Relaxed structures from a DFT study of interstitial Si at the Si core of the basal 90° Shockley partial in SiC (P63mc)

They can include metastable forms and reference structures, such as a clean host or a free molecule. Learned potentials proposed many of the starting structures, and made any amorphous part.

The defect in the dipole's cell (C448Si449), relaxed in r2SCAN:
897
Lattice="19.5527 -20.1928 -1.5565 17.7566 20.1928 1.5522 0 0 12.3107" pbc="T T T"
Si 8.971 -2.386 -0.184
C 8.886 -5.503 -0.063
C 17.602 -17.957 -0.021
Si 19.388 -17.339 -0.013
C 19.467 -15.446 -0.014
Si 15.962 -14.773 -0.02
Si 21.253 -14.825 -0.013
C 15.982 -12.888 -0.016
C 21.288 -12.924 -0.013
Si 14.216 -12.259 -0.016
Si 19.518 -12.287 -0.013
Si 24.854 -12.318 -0.018
C 14.207 -10.389 -0.015
C 19.52 -10.396 -0.01
C 24.862 -10.41 -0.011
Si 12.43 -9.782 -0.017
Si 17.742 -9.762 -0.011
Si 23.078 -9.769 -0.009
Si 28.431 -9.769 -0.011
C 12.409 -7.91 -0.02
C 17.715 -7.871 -0.009
C 23.062 -7.863 -0.004
C 28.436 -7.843 -0.003
Si 8.88 -7.351 -0.037
Si 14.168 -7.278 -0.012
Si 19.483 -7.244 -0.006
Si 24.843 -7.227 -0.002
Si 30.227 -7.204 -0.009
C 14.125 -5.402 -0.006
C 19.427 -5.355 -0.001
C 24.802 -5.327 0.003
C 30.246 -5.286 -0.008
Si 10.64 -4.885 -0.018
Si 5.406 -4.813 -0.022
Si 15.869 -4.747 -0.002
Si 21.191 -4.715 0.001
Si 26.587 -4.688 0.002
Si 32.064 -4.662 -0.003
C 10.65 -3.055 -0.007
C 5.49 -2.928 -0.019
C 15.768 -2.856 0.008
C 21.075 -2.82 0.003
C 26.504 -2.79 0.023
C 32.122 -2.762 -0.009
Si 13.984 -2.253 0.008
Si 3.79 -2.24 0.01
Si 19.258 -2.202 0.006
Si 24.641 -2.151 0.021
Si 30.269 -1.984 0.017
C 13.781 -0.366 0.033
C 19.049 -0.316 0.011
C 24.312 -0.262 -0.006
C 36.028 -0.299 -0.013
C 4.06 -0.348 0.069
Si 5.935 0.241 0.122
Si 11.989 0.229 0.074
C 28.633 -0.282 0.723
Si 9.405 0.204 1.203
C 8.07 -3.028 1.363
Si 30.093 0.507 1.374
C 8.97 2.094 1.415
C 20.245 -17.98 1.53
C 22.127 -15.469 1.528
C 16.818 -15.424 1.52
Si 23.926 -14.856 1.522
Si 18.596 -14.805 1.523
C 13.333 -12.866 1.521
C 18.629 -12.91 1.525
C 23.956 -12.946 1.523
Si 16.864 -12.273 1.524
Si 22.18 -12.303 1.526
C 11.55 -10.403 1.522
C 16.861 -10.392 1.527
C 22.187 -10.406 1.529
C 27.538 -10.42 1.527
Si 9.772 -9.803 1.519
Si 15.085 -9.769 1.526
Si 20.406 -9.767 1.53
Si 25.756 -9.771 1.53
C 9.762 -7.94 1.509
C 15.06 -7.888 1.526
C 20.381 -7.868 1.533
C 25.75 -7.855 1.537
Si 11.526 -7.321 1.524
Si 16.82 -7.254 1.531
Si 22.157 -7.24 1.536
Si 27.537 -7.209 1.542
C 6.254 -5.457 1.515
C 11.505 -5.461 1.53
C 16.766 -5.37 1.536
C 22.104 -5.345 1.541
Si 8.026 -4.876 1.457
Si 13.237 -4.784 1.532
Si 18.519 -4.728 1.539
Si 23.879 -4.706 1.545
C 2.888 -2.872 1.54
C 13.163 -2.895 1.546
C 18.405 -2.835 1.545
Si 6.371 -2.359 1.526
Si 11.393 -2.31 1.528
Si 16.604 -2.217 1.549
Si 21.93 -2.188 1.547
Si 33.1 -2.165 1.514
C 1.354 -0.317 1.548
C 21.694 -0.302 1.546
C 33.406 -0.27 1.502
Si 19.892 0.323 1.549
Si 35.192 0.341 1.527
Si 25.071 0.465 1.532
C 3.362 2.192 1.549
C 19.729 2.217 1.548
C 30.13 2.376 1.52
Si 5.189 2.793 1.544
Si 10.754 2.756 1.518
Si 21.474 2.858 1.548
Si 31.905 2.94 1.52
C 5.254 4.693 1.536
C 10.69 4.658 1.533
C 16.068 4.712 1.546
C 21.4 4.744 1.546
C 31.948 4.817 1.529
Si 7.061 5.303 1.51
Si 12.471 5.315 1.543
Si 17.838 5.355 1.546
Si 23.152 5.397 1.547
Si 28.435 5.471 1.537
C 7.079 7.223 1.529
C 12.445 7.226 1.544
C 17.797 7.25 1.545
C 23.12 7.277 1.543
C 28.427 7.333 1.535
Si 10.655 7.851 1.541
Si 16.012 7.871 1.545
Si 21.342 7.885 1.543
Si 26.653 7.921 1.54
C 10.657 9.769 1.546
C 16.005 9.766 1.546
C 21.328 9.763 1.542
C 26.643 9.78 1.534
Si 14.227 10.406 1.547
Si 19.556 10.395 1.544
Si 24.866 10.385 1.537
C 19.57 12.286 1.545
C 24.863 12.251 1.534
Si 16.036 12.933 1.549
Si 21.344 12.898 1.542
C 21.387 14.779 1.543
Si 17.887 15.45 1.55
C 27.524 -5.292 1.559
Si 29.366 -4.672 1.553
C 23.764 -2.803 1.551
C 29.374 -2.784 1.571
Si 27.461 -2.38 1.616
C 11.154 -0.421 1.595
C 16.386 -0.331 1.566
Si 3.159 0.301 1.566
Si 14.566 0.285 1.588
C 14.382 2.178 1.554
C 24.954 2.328 1.55
Si 16.153 2.822 1.551
Si 26.704 2.933 1.571
C 26.684 4.813 1.551
C 14.247 12.313 1.551
C 16.091 14.826 1.551
C 18.004 17.346 1.554
Si 16.254 17.997 1.551
C 6.747 -0.525 1.758
Si 27.202 -0.24 1.829
C 8.278 -0.528 2.471
Si 8.806 -2.358 2.906
Si 8.879 -7.338 3.043
C 8.875 -5.478 3.019
Si 10.614 -4.829 3.05
C 30.775 -0.216 2.962
Si 32.562 0.372 3.024
Si 7.946 2.716 2.973
C 7.958 4.638 3.028
C 17.585 -17.96 3.056
Si 19.377 -17.341 3.064
C 19.46 -15.448 3.063
Si 15.961 -14.774 3.06
Si 21.248 -14.826 3.065
C 15.982 -12.89 3.063
C 21.285 -12.925 3.065
Si 14.214 -12.267 3.063
Si 19.515 -12.289 3.066
Si 24.856 -12.321 3.061
C 14.208 -10.396 3.064
C 19.519 -10.398 3.069
C 24.863 -10.412 3.069
Si 12.432 -9.788 3.06
Si 17.741 -9.764 3.067
Si 23.077 -9.773 3.07
Si 28.431 -9.772 3.069
C 12.415 -7.921 3.058
C 17.714 -7.873 3.07
C 23.058 -7.87 3.075
C 28.437 -7.847 3.081
Si 14.17 -7.279 3.063
Si 19.482 -7.246 3.073
Si 24.837 -7.237 3.077
Si 30.229 -7.215 3.084
C 14.128 -5.403 3.067
C 19.425 -5.356 3.078
C 24.789 -5.346 3.086
C 30.252 -5.303 3.097
Si 5.406 -4.819 3.064
Si 15.868 -4.745 3.075
Si 21.189 -4.718 3.081
Si 26.572 -4.716 3.131
Si 32.073 -4.688 3.076
C 5.495 -2.942 3.072
C 10.572 -2.935 3.058
C 15.764 -2.852 3.084
C 21.069 -2.823 3.086
C 32.149 -2.785 3.073
Si 3.785 -2.249 3.079
Si 13.975 -2.246 3.09
Si 19.255 -2.203 3.085
Si 24.633 -2.172 3.094
Si 30.356 -2.101 3.057
C 3.977 -0.352 3.108
C 13.695 -0.365 3.144
C 19.041 -0.317 3.082
C 24.328 -0.276 3.085
C 36.022 -0.3 3.074
Si 5.769 0.238 3.146
Si 0.518 0.321 3.092
Si 17.242 0.311 3.092
Si 22.518 0.341 3.091
C 6.074 2.128 3.067
C 11.663 2.119 3.089
C 17.07 2.204 3.087
C 22.362 2.236 3.088
C 32.724 2.27 3.059
Si 2.498 2.828 3.091
Si 13.453 2.783 3.093
Si 18.825 2.842 3.084
Si 24.088 2.909 3.098
Si 34.502 2.878 3.066
Si 29.313 3.026 3.078
C 13.378 4.681 3.084
C 18.742 4.729 3.083
C 24.04 4.784 3.09
C 29.317 4.874 3.071
Si 9.762 5.276 3.068
Si 15.157 5.336 3.086
Si 20.501 5.371 3.082
Si 25.792 5.433 3.086
Si 31.087 5.457 3.07
C 9.76 7.204 3.078
C 15.122 7.239 3.085
C 20.463 7.26 3.081
C 25.773 7.304 3.077
Si 7.979 7.855 3.072
Si 13.333 7.861 3.085
Si 18.682 7.878 3.083
Si 23.996 7.9 3.079
Si 29.314 7.928 3.075
C 13.331 9.768 3.086
C 18.671 9.765 3.083
C 23.983 9.767 3.076
Si 11.551 10.418 3.085
Si 16.896 10.401 3.085
Si 22.21 10.389 3.08
C 11.564 12.342 3.091
C 16.916 12.298 3.086
C 22.215 12.269 3.08
Si 18.696 12.918 3.085
Si 23.987 12.869 3.072
Si 13.36 12.958 3.088
C 18.75 14.807 3.087
C 13.401 14.859 3.089
Si 20.536 15.427 3.084
Si 15.213 15.472 3.088
C 15.321 17.37 3.087
Si 18.911 17.979 3.093
C 26.469 -2.849 3.181
Si 11.819 0.22 3.19
C 27.569 2.422 3.171
Si 27.854 0.638 3.73
Si 8.341 0.212 4.293
C 8.056 -3.007 4.496
Si 30.002 0.55 4.475
C 8.8 2.079 4.504
C 20.239 -17.979 4.601
C 22.125 -15.468 4.602
C 16.813 -15.429 4.599
Si 23.925 -14.855 4.597
Si 18.592 -14.808 4.603
C 13.325 -12.882 4.6
C 18.626 -12.912 4.605
C 23.955 -12.946 4.6
Si 16.861 -12.277 4.604
Si 22.18 -12.303 4.605
C 11.55 -10.403 4.598
C 16.86 -10.394 4.606
C 22.187 -10.405 4.609
C 27.538 -10.421 4.605
Si 9.772 -9.803 4.592
Si 15.085 -9.769 4.603
Si 20.406 -9.766 4.608
Si 25.757 -9.769 4.609
C 9.763 -7.941 4.581
C 15.058 -7.886 4.604
C 20.383 -7.867 4.612
C 25.753 -7.851 4.616
Si 11.525 -7.318 4.587
Si 16.819 -7.254 4.609
Si 22.158 -7.237 4.614
Si 27.543 -7.21 4.628
C 6.254 -5.463 4.596
C 11.503 -5.455 4.582
C 16.764 -5.37 4.614
C 22.105 -5.341 4.622
Si 8.017 -4.867 4.556
Si 13.243 -4.795 4.606
Si 18.518 -4.728 4.617
Si 23.88 -4.695 4.628
Si 29.326 -4.618 4.617
C 2.89 -2.867 4.62
C 13.178 -2.916 4.617
C 18.402 -2.835 4.623
C 23.767 -2.792 4.641
C 29.313 -2.628 4.618
Si 11.412 -2.363 4.628
Si 6.376 -2.3 4.608
Si 16.604 -2.216 4.624
Si 21.923 -2.184 4.629
Si 33.113 -2.17 4.598
C 1.368 -0.318 4.639
C 16.399 -0.331 4.63
C 21.659 -0.302 4.614
C 33.358 -0.274 4.584
Si 14.591 0.287 4.645
Si 19.872 0.324 4.621
Si 35.165 0.34 4.603
C 3.376 2.186 4.633
C 14.397 2.181 4.627
C 19.718 2.218 4.623
C 24.961 2.283 4.639
C 30.164 2.401 4.607
Si 10.685 2.683 4.601
Si 5.209 2.778 4.628
Si 16.16 2.825 4.625
Si 21.462 2.862 4.621
Si 31.912 2.949 4.604
C 10.658 4.617 4.613
C 5.261 4.682 4.616
C 16.072 4.714 4.623
C 21.395 4.748 4.62
C 31.951 4.821 4.608
C 26.661 4.853 4.644
Si 7.068 5.289 4.59
Si 12.454 5.295 4.62
Si 17.84 5.357 4.622
Si 23.143 5.411 4.618
Si 28.431 5.459 4.618
C 7.082 7.215 4.607
C 12.437 7.214 4.621
C 17.799 7.251 4.622
C 23.116 7.287 4.617
C 28.428 7.325 4.616
Si 10.654 7.851 4.618
Si 16.013 7.872 4.622
Si 21.339 7.889 4.619
Si 26.651 7.917 4.616
C 10.657 9.768 4.623
C 16.005 9.766 4.623
C 21.326 9.765 4.619
C 26.642 9.777 4.609
Si 14.227 10.407 4.624
Si 19.555 10.396 4.621
Si 24.867 10.386 4.614
C 14.247 12.314 4.626
C 19.568 12.286 4.623
C 24.864 12.255 4.61
Si 16.036 12.933 4.625
Si 21.343 12.897 4.62
C 16.09 14.828 4.626
C 21.386 14.778 4.621
Si 17.887 15.452 4.626
C 18.002 17.349 4.631
Si 16.25 17.997 4.625
C 27.532 -5.294 4.652
Si 27.345 -2.094 4.69
C 6.596 -0.405 4.687
Si 3.186 0.295 4.666
Si 25.078 0.377 4.654
Si 26.667 3.001 4.673
C 11.023 -0.534 4.839
C 26.825 -0.254 4.94
C 9.482 -0.555 5.515
Si 8.972 -2.386 5.971
C 17.592 -17.962 6.132
Si 19.383 -17.342 6.141
C 19.463 -15.449 6.141
Si 15.949 -14.788 6.137
Si 21.251 -14.827 6.143
C 15.974 -12.899 6.14
C 21.286 -12.925 6.144
Si 14.21 -12.267 6.137
Si 19.516 -12.289 6.143
Si 24.854 -12.318 6.139
C 14.205 -10.395 6.139
C 19.519 -10.398 6.146
C 24.863 -10.409 6.147
Si 12.429 -9.782 6.136
Si 17.742 -9.763 6.144
Si 23.081 -9.765 6.147
Si 28.434 -9.775 6.147
C 12.409 -7.91 6.134
C 17.715 -7.872 6.147
Si 8.88 -7.351 6.118
Si 14.168 -7.277 6.143
Si 30.231 -7.212 6.146
C 8.886 -5.503 6.092
C 14.125 -5.402 6.149
C 30.255 -5.292 6.143
Si 10.64 -4.885 6.137
Si 5.406 -4.813 6.133
Si 32.076 -4.688 6.147
C 10.65 -3.055 6.148
C 5.49 -2.928 6.136
C 32.158 -2.782 6.138
Si 30.371 -2.111 6.127
C 36.01 -0.301 6.14
C 30.677 -0.216 6.063
Si 32.518 0.376 6.111
C 11.69 2.121 6.145
C 32.715 2.264 6.142
Si 7.957 2.72 6.091
Si 34.496 2.873 6.149
C 7.962 4.641 6.127
Si 9.762 5.28 6.147
Si 31.07 5.433 6.148
C 23.068 -7.856 6.152
C 28.442 -7.853 6.158
Si 19.482 -7.244 6.151
Si 24.851 -7.215 6.155
C 19.424 -5.355 6.156
C 24.817 -5.305 6.166
Si 15.868 -4.746 6.154
Si 21.187 -4.715 6.159
Si 26.608 -4.645 6.2
C 15.768 -2.855 6.163
C 21.063 -2.82 6.165
Si 13.984 -2.252 6.163
Si 3.79 -2.24 6.165
Si 19.25 -2.2 6.164
Si 24.623 -2.131 6.195
C 13.783 -0.365 6.188
C 4.062 -0.348 6.224
C 19.034 -0.315 6.167
C 24.208 -0.265 6.156
Si 11.99 0.229 6.229
Si 0.504 0.322 6.162
Si 17.229 0.311 6.175
Si 22.464 0.346 6.158
C 6.105 2.137 6.183
C 17.065 2.204 6.168
C 22.34 2.244 6.16
C 27.511 2.352 6.218
Si 2.493 2.831 6.164
Si 13.466 2.795 6.157
Si 18.821 2.841 6.165
Si 24.057 2.937 6.156
Si 29.273 2.954 6.158
C 13.384 4.688 6.159
C 18.74 4.729 6.162
C 24.026 4.807 6.154
C 29.296 4.827 6.155
Si 15.161 5.339 6.16
Si 20.5 5.372 6.16
Si 25.776 5.461 6.168
C 9.761 7.206 6.156
C 15.125 7.24 6.161
C 20.463 7.261 6.159
C 25.766 7.322 6.159
Si 7.979 7.855 6.15
Si 13.335 7.859 6.159
Si 18.682 7.878 6.161
Si 23.99 7.908 6.157
Si 29.313 7.929 6.151
C 13.333 9.764 6.162
C 18.67 9.765 6.161
C 23.98 9.773 6.154
Si 11.554 10.41 6.164
Si 16.896 10.401 6.162
Si 22.208 10.391 6.157
C 11.571 12.326 6.17
C 16.915 12.299 6.164
C 22.214 12.27 6.157
Si 18.696 12.919 6.162
Si 23.988 12.866 6.151
Si 13.364 12.951 6.166
C 18.75 14.809 6.164
C 13.409 14.853 6.168
Si 20.536 15.429 6.162
Si 15.218 15.47 6.165
C 15.325 17.369 6.164
Si 18.912 17.979 6.173
C 26.547 -2.713 6.268
Si 5.937 0.24 6.277
Si 27.129 0.54 6.589
Si 9.406 0.204 7.359
C 8.07 -3.028 7.518
Si 8.026 -4.877 7.612
C 33.362 -0.275 7.649
Si 29.96 0.407 7.647
Si 25.039 0.538 7.619
C 8.971 2.093 7.57
C 20.248 -17.98 7.68
C 22.128 -15.469 7.682
C 16.818 -15.425 7.675
Si 23.926 -14.856 7.677
Si 18.596 -14.805 7.678
C 13.329 -12.87 7.676
C 18.628 -12.91 7.68
C 23.956 -12.945 7.679
Si 16.862 -12.275 7.677
Si 22.182 -12.3 7.681
C 11.549 -10.4 7.676
C 16.86 -10.393 7.68
C 22.189 -10.4 7.685
C 27.538 -10.42 7.683
Si 9.771 -9.8 7.675
Si 15.085 -9.769 7.678
Si 20.407 -9.764 7.685
Si 25.759 -9.765 7.685
C 9.762 -7.938 7.665
C 15.059 -7.888 7.68
C 20.385 -7.865 7.689
C 25.758 -7.844 7.692
Si 11.526 -7.32 7.68
Si 16.819 -7.254 7.686
Si 22.161 -7.233 7.691
Si 27.548 -7.203 7.697
C 6.254 -5.456 7.67
C 11.505 -5.461 7.685
C 16.764 -5.37 7.692
C 22.107 -5.338 7.697
C 27.553 -5.284 7.711
Si 13.237 -4.784 7.687
Si 18.517 -4.727 7.695
Si 23.88 -4.687 7.702
Si 29.381 -4.662 7.697
C 2.888 -2.873 7.695
C 13.164 -2.894 7.701
C 18.401 -2.834 7.703
C 23.754 -2.793 7.712
C 29.452 -2.761 7.695
Si 6.372 -2.359 7.681
Si 11.393 -2.309 7.684
Si 16.602 -2.216 7.706
Si 21.919 -2.181 7.705
Si 33.111 -2.169 7.683
C 1.357 -0.318 7.696
C 16.385 -0.33 7.725
C 21.659 -0.298 7.704
Si 3.161 0.3 7.718
Si 14.566 0.286 7.745
Si 19.873 0.326 7.708
Si 35.172 0.339 7.674
C 3.363 2.191 7.702
C 14.382 2.178 7.71
C 19.718 2.22 7.704
C 30.099 2.299 7.689
C 24.901 2.4 7.71
Si 5.189 2.793 7.698
Si 10.755 2.756 7.673
Si 16.153 2.822 7.707
Si 21.461 2.865 7.701
Si 31.876 2.905 7.683
Si 26.651 3.018 7.726
C 5.255 4.693 7.691
C 10.691 4.658 7.689
C 16.069 4.713 7.702
C 21.393 4.75 7.701
C 31.929 4.789 7.687
C 26.662 4.867 7.711
Si 7.061 5.303 7.665
Si 12.472 5.315 7.698
Si 17.839 5.355 7.702
Si 23.141 5.409 7.701
Si 28.428 5.472 7.687
C 7.079 7.223 7.685
C 12.446 7.225 7.699
C 17.799 7.251 7.7
C 23.116 7.287 7.697
C 28.426 7.334 7.688
Si 10.657 7.849 7.697
Si 16.013 7.871 7.701
Si 21.339 7.889 7.698
Si 26.65 7.929 7.693
C 10.659 9.765 7.702
C 16.005 9.766 7.701
C 21.326 9.766 7.697
C 26.643 9.786 7.688
Si 14.227 10.404 7.702
Si 19.555 10.397 7.699
Si 24.864 10.387 7.692
C 14.247 12.312 7.705
C 19.568 12.287 7.7
C 24.863 12.253 7.689
Si 16.036 12.933 7.704
Si 21.343 12.899 7.697
C 16.09 14.828 7.705
C 21.386 14.78 7.698
Si 17.887 15.451 7.704
C 18 17.348 7.708
Si 16.25 17.996 7.703
Si 27.653 -2.122 7.758
C 11.154 -0.42 7.75
C 28.209 -0.257 7.833
C 6.748 -0.525 7.913
C 8.278 -0.528 8.627
Si 8.806 -2.358 9.061
Si 7.946 2.716 9.128
C 17.603 -17.956 9.208
Si 19.388 -17.337 9.216
C 19.466 -15.444 9.217
Si 15.967 -14.767 9.214
Si 21.252 -14.823 9.219
C 15.984 -12.885 9.218
C 21.286 -12.923 9.219
Si 14.216 -12.262 9.215
Si 19.517 -12.286 9.219
Si 24.857 -12.319 9.216
C 14.208 -10.393 9.217
C 19.519 -10.395 9.222
C 24.865 -10.408 9.223
Si 12.432 -9.787 9.215
Si 17.742 -9.763 9.221
Si 23.082 -9.764 9.224
Si 28.433 -9.77 9.223
C 12.415 -7.92 9.213
C 17.715 -7.872 9.224
C 23.07 -7.854 9.229
C 28.442 -7.846 9.233
Si 8.879 -7.337 9.199
Si 14.17 -7.279 9.218
Si 19.483 -7.244 9.227
Si 24.853 -7.212 9.231
Si 30.231 -7.207 9.239
C 8.875 -5.478 9.175
C 14.127 -5.403 9.222
C 19.425 -5.355 9.233
C 24.821 -5.302 9.235
Si 5.406 -4.819 9.22
Si 10.614 -4.829 9.205
Si 15.868 -4.744 9.231
Si 21.189 -4.714 9.236
Si 32.081 -4.687 9.237
Si 26.613 -4.638 9.233
C 5.495 -2.942 9.228
C 10.572 -2.935 9.213
C 15.764 -2.852 9.241
C 21.066 -2.82 9.243
C 32.173 -2.786 9.237
C 26.556 -2.705 9.228
Si 3.784 -2.249 9.234
Si 13.974 -2.246 9.246
Si 19.253 -2.201 9.243
Si 24.658 -2.126 9.216
Si 30.399 -2.103 9.24
C 19.042 -0.316 9.248
C 36.034 -0.301 9.209
C 24.333 -0.241 9.185
C 30.794 -0.221 9.172
Si 0.524 0.321 9.237
Si 22.519 0.353 9.22
Si 32.577 0.373 9.205
C 6.074 2.128 9.222
C 11.664 2.12 9.245
C 17.07 2.205 9.245
C 22.346 2.246 9.243
C 32.728 2.268 9.217
Si 2.5 2.829 9.244
Si 13.453 2.783 9.249
Si 18.824 2.843 9.243
Si 34.505 2.877 9.222
Si 29.298 3.017 9.219
C 7.958 4.638 9.183
C 13.379 4.681 9.24
C 18.742 4.73 9.241
C 29.306 4.866 9.221
Si 9.762 5.276 9.223
Si 15.158 5.336 9.242
Si 20.501 5.373 9.241
Si 25.774 5.472 9.24
Si 31.081 5.451 9.226
C 9.76 7.204 9.234
C 15.123 7.239 9.24
C 20.463 7.262 9.239
C 25.766 7.33 9.233
Si 7.979 7.855 9.228
Si 13.334 7.861 9.24
Si 18.682 7.879 9.239
Si 23.989 7.911 9.236
Si 29.313 7.933 9.227
C 13.332 9.768 9.242
C 18.67 9.765 9.239
C 23.979 9.775 9.233
Si 11.552 10.417 9.242
Si 16.896 10.401 9.24
Si 22.207 10.393 9.235
C 11.567 12.342 9.248
C 16.915 12.299 9.242
C 22.213 12.271 9.235
Si 18.696 12.919 9.24
Si 23.986 12.869 9.228
Si 13.363 12.955 9.245
C 18.75 14.808 9.242
C 13.406 14.857 9.246
Si 20.536 15.427 9.239
Si 15.217 15.471 9.245
C 15.324 17.37 9.243
Si 18.911 17.979 9.247
C 30.257 -5.287 9.25
C 3.977 -0.352 9.262
C 13.695 -0.365 9.301
Si 5.769 0.238 9.3
Si 11.818 0.22 9.346
Si 17.242 0.311 9.253
C 27.536 2.398 9.254
Si 24.057 2.942 9.253
C 24.027 4.812 9.25
Si 27.797 0.572 9.42
Si 8.34 0.212 10.449
Si 16.764 -17.303 10.749
Si 9.772 -9.802 10.75
C 9.763 -7.941 10.737
Si 11.525 -7.318 10.743
C 11.503 -5.455 10.738
Si 8.017 -4.867 10.711
C 8.056 -3.007 10.652
C 33.44 -0.274 10.716
C 26.802 -0.247 10.706
Si 35.208 0.341 10.746
Si 25.085 0.405 10.748
Si 30.051 0.581 10.687
C 8.799 2.079 10.659
Si 7.068 5.29 10.745
C 20.245 -17.977 10.757
C 22.127 -15.466 10.757
C 16.828 -15.415 10.753
Si 23.926 -14.854 10.752
Si 18.602 -14.8 10.757
C 13.333 -12.863 10.755
C 18.631 -12.906 10.759
C 23.956 -12.944 10.754
Si 16.866 -12.271 10.758
Si 22.181 -12.3 10.758
C 11.55 -10.401 10.755
C 16.861 -10.39 10.76
C 22.188 -10.402 10.761
C 27.538 -10.419 10.759
Si 15.085 -9.766 10.757
Si 20.407 -9.764 10.762
Si 25.758 -9.766 10.762
C 15.059 -7.885 10.759
C 20.385 -7.864 10.765
C 25.756 -7.845 10.769
Si 16.82 -7.253 10.763
Si 22.162 -7.233 10.768
Si 27.544 -7.198 10.768
C 6.254 -5.462 10.752
C 16.765 -5.37 10.769
C 22.112 -5.335 10.772
C 27.533 -5.275 10.774
Si 13.243 -4.795 10.761
Si 18.518 -4.728 10.773
Si 23.888 -4.685 10.772
Si 29.333 -4.598 10.779
C 2.891 -2.867 10.776
C 13.178 -2.916 10.773
C 18.403 -2.835 10.78
C 23.789 -2.778 10.77
C 29.315 -2.607 10.765
Si 11.412 -2.363 10.784
Si 6.375 -2.3 10.764
Si 16.605 -2.217 10.78
Si 21.939 -2.182 10.774
Si 33.117 -2.163 10.777
Si 27.376 -2.084 10.815
C 6.595 -0.405 10.842
C 1.37 -0.318 10.791
C 16.4 -0.331 10.789
C 21.699 -0.298 10.77
Si 3.187 0.296 10.82
Si 14.592 0.287 10.802
Si 19.892 0.325 10.78
C 3.377 2.186 10.787
C 14.398 2.181 10.783
C 19.723 2.218 10.783
C 24.962 2.302 10.773
C 30.172 2.434 10.75
Si 10.685 2.684 10.757
Si 5.209 2.779 10.782
Si 16.161 2.825 10.783
Si 21.465 2.862 10.783
Si 26.659 3.035 10.768
Si 31.929 2.962 10.758
C 10.658 4.618 10.768
C 5.262 4.683 10.771
C 16.073 4.714 10.78
C 21.397 4.748 10.781
C 31.958 4.832 10.763
C 26.662 4.875 10.768
Si 12.454 5.295 10.775
Si 17.841 5.357 10.78
Si 23.143 5.414 10.785
Si 28.432 5.478 10.764
C 7.082 7.215 10.763
C 12.437 7.215 10.777
C 17.799 7.252 10.778
C 23.116 7.289 10.779
C 28.428 7.337 10.766
Si 10.654 7.851 10.774
Si 16.013 7.872 10.778
Si 21.339 7.89 10.778
Si 26.65 7.923 10.773
C 10.658 9.768 10.779
C 16.005 9.767 10.779
C 21.326 9.766 10.775
C 26.641 9.781 10.767
Si 14.228 10.408 10.78
Si 19.555 10.397 10.777
Si 24.865 10.388 10.77
C 14.247 12.316 10.784
C 19.568 12.286 10.778
C 24.864 12.257 10.766
Si 16.036 12.934 10.782
Si 21.343 12.898 10.775
C 16.091 14.828 10.783
C 21.386 14.778 10.777
Si 17.888 15.451 10.782
C 18.004 17.348 10.786
Si 16.253 17.997 10.784
C 11.023 -0.534 10.994
C 9.482 -0.555 11.67
Si 27.82 0.681 11.883
C 30.92 -0.16 12.165
Si 32.647 0.397 12.242
Si 7.957 2.72 12.247
Si 0.513 0.323 12.318
Si 17.236 0.31 12.331
Si 22.52 0.344 12.315
C 6.105 2.137 12.339
C 11.69 2.121 12.3
C 17.068 2.203 12.325
C 22.362 2.24 12.318
C 32.753 2.291 12.292
C 27.548 2.443 12.272
Si 2.496 2.832 12.32
Si 13.465 2.795 12.313
Si 18.825 2.84 12.322
Si 24.087 2.918 12.316
Si 29.314 3.036 12.294
C 7.962 4.641 12.283
C 13.383 4.688 12.315
C 18.742 4.728 12.319
C 24.04 4.79 12.316
C 29.314 4.881 12.303
Si 9.762 5.28 12.303
Si 15.16 5.339 12.316
Si 20.502 5.37 12.319
Si 25.791 5.441 12.326
Si 31.088 5.461 12.303
C 9.761 7.207 12.311
C 15.124 7.241 12.316
C 20.463 7.26 12.317
C 25.773 7.309 12.316
Si 7.979 7.856 12.305
Si 13.334 7.86 12.315
Si 18.682 7.878 12.317
Si 23.995 7.903 12.316
Si 29.314 7.932 12.308
C 13.332 9.766 12.317
C 18.67 9.765 12.317
C 23.983 9.769 12.31
Si 11.553 10.414 12.319
Si 16.896 10.401 12.318
Si 22.209 10.389 12.313
C 11.57 12.333 12.326
C 16.915 12.299 12.32
C 22.214 12.269 12.313
Si 18.696 12.919 12.318
Si 23.988 12.866 12.307
Si 13.363 12.957 12.325
C 18.75 14.809 12.32
C 13.408 14.858 12.33
Si 20.536 15.429 12.318
Si 15.218 15.471 12.325
C 15.33 17.367 12.325
Si 18.913 17.979 12.328
